Relaxed structures: Mg2NbRh4In

One point defect at a time was put into Mg2NbRh4In: Nb vacancy; In-on-Nb antisite; Rh vacancy. The perfect cell has 32 atoms. Its lattice was held, and the atoms relaxed.

A neutral Nb vacancy in Mg2NbRh4In (P4/mmm), 32-atom cell, relaxed in r2SCAN:
{"group": "I4/mmm", "cell": {"a": 8.738, "c": 12.906}, "sites": [["In", "8f", 0.25, 0.25, 0.25], ["Mg", "4d", 0, 0.5, 0.25], ["Mg", "4e", 0, 0, 0.2425], ["Mg", "8h", 0.2432, 0.2432, 0], ["Nb", "2b", 0, 0, 0.5], ["Nb", "4c", 0, 0.5, 0], ["Rh", "16n", 0, 0.2469, 0.3809], ["Rh", "16n", 0, 0.2581, 0.1215]]}

A neutral Nb vacancy in Mg2NbRh4In (P4/mmm), 32-atom cell, relaxed in PBEsol:
{"group": "I4/mmm", "cell": {"a": 8.675, "c": 12.923}, "sites": [["In", "8f", 0.25, 0.25, 0.25], ["Mg", "4d", 0, 0.5, 0.25], ["Mg", "4e", 0, 0, 0.2431], ["Mg", "8h", 0.2433, 0.2433, 0], ["Nb", "2b", 0, 0, 0.5], ["Nb", "4c", 0, 0.5, 0], ["Rh", "16n", 0, 0.247, 0.381], ["Rh", "16n", 0, 0.2574, 0.1212]]}

A neutral In-on-Nb antisite in Mg2NbRh4In (P4/mmm), 32-atom cell, relaxed in r2SCAN:
{"group": "I4/mmm", "cell": {"a": 8.738, "c": 12.906}, "sites": [["In", "2a", 0, 0, 0], ["In", "8f", 0.25, 0.25, 0.25], ["Mg", "4d", 0, 0.5, 0.25], ["Mg", "4e", 0, 0, 0.2472], ["Mg", "8h", 0.2485, 0.2485, 0], ["Nb", "2b", 0, 0, 0.5], ["Nb", "4c", 0, 0.5, 0], ["Rh", "16n", 0, 0.2479, 0.3799], ["Rh", "16n", 0, 0.258, 0.1217]]}

A neutral In-on-Nb antisite in Mg2NbRh4In (P4/mmm), 32-atom cell, relaxed in PBEsol:
{"group": "I4/mmm", "cell": {"a": 8.675, "c": 12.923}, "sites": [["In", "2a", 0, 0, 0], ["In", "8f", 0.25, 0.25, 0.25], ["Mg", "4d", 0, 0.5, 0.25], ["Mg", "4e", 0, 0, 0.2472], ["Mg", "8h", 0.2485, 0.2485, 0], ["Nb", "2b", 0, 0, 0.5], ["Nb", "4c", 0, 0.5, 0], ["Rh", "16n", 0, 0.2479, 0.3799], ["Rh", "16n", 0, 0.2581, 0.1217]]}

A neutral Rh vacancy in Mg2NbRh4In (P4/mmm), 32-atom cell, relaxed in r2SCAN:
{"group": "Imm2", "cell": {"a": 8.738, "b": 8.738, "c": 12.906}, "sites": [["In", "4d", 0, 0.2423, 0.2542], ["In", "4d", 0, 0.2497, 0.7491], ["Mg", "4c", 0.2447, 0, 0.2524], ["Mg", "4c", 0.2498, 0.5, 0.25], ["Mg", "4d", 0, 0.2426, 0.4947], ["Mg", "4d", 0, 0.2501, 0.0011], ["Nb", "4c", 0.2484, 0.5, 0.9999], ["Nb", "4c", 0.2496, 0.5, 0.5002], ["Rh", "2a", 0, 0, 0.1174], ["Rh", "2a", 0, 0, 0.6183], ["Rh", "2a", 0, 0, 0.8806], ["Rh", "2b", 0, 0.5, 0.1201], ["Rh", "2b", 0, 0.5, 0.3786], ["Rh", "2b", 0, 0.5, 0.6191], ["Rh", "2b", 0, 0.5, 0.8786], ["Rh", "8e", 0.2463, 0.2505, 0.8803], ["Rh", "8e", 0.2498, 0.2494, 0.1208]]}

A neutral Rh vacancy in Mg2NbRh4In (P4/mmm), 32-atom cell, relaxed in PBEsol:
{"group": "Imm2", "cell": {"a": 8.675, "b": 8.675, "c": 12.923}, "sites": [["In", "4d", 0, 0.2423, 0.2542], ["In", "4d", 0, 0.2501, 0.7489], ["Mg", "4c", 0.2438, 0, 0.253], ["Mg", "4c", 0.25, 0, 0.7501], ["Mg", "4d", 0, 0.241, 0.4938], ["Mg", "4d", 0, 0.25, 0.0012], ["Nb", "4c", 0.2475, 0.5, 0.0003], ["Nb", "4c", 0.2491, 0.5, 0.5003], ["Rh", "2a", 0, 0, 0.1173], ["Rh", "2a", 0, 0, 0.6186], ["Rh", "2a", 0, 0, 0.8809], ["Rh", "2b", 0, 0.5, 0.1204], ["Rh", "2b", 0, 0.5, 0.3788], ["Rh", "2b", 0, 0.5, 0.6184], ["Rh", "2b", 0, 0.5, 0.8788], ["Rh", "8e", 0.2458, 0.2498, 0.8804], ["Rh", "8e", 0.25, 0.2505, 0.6205]]}
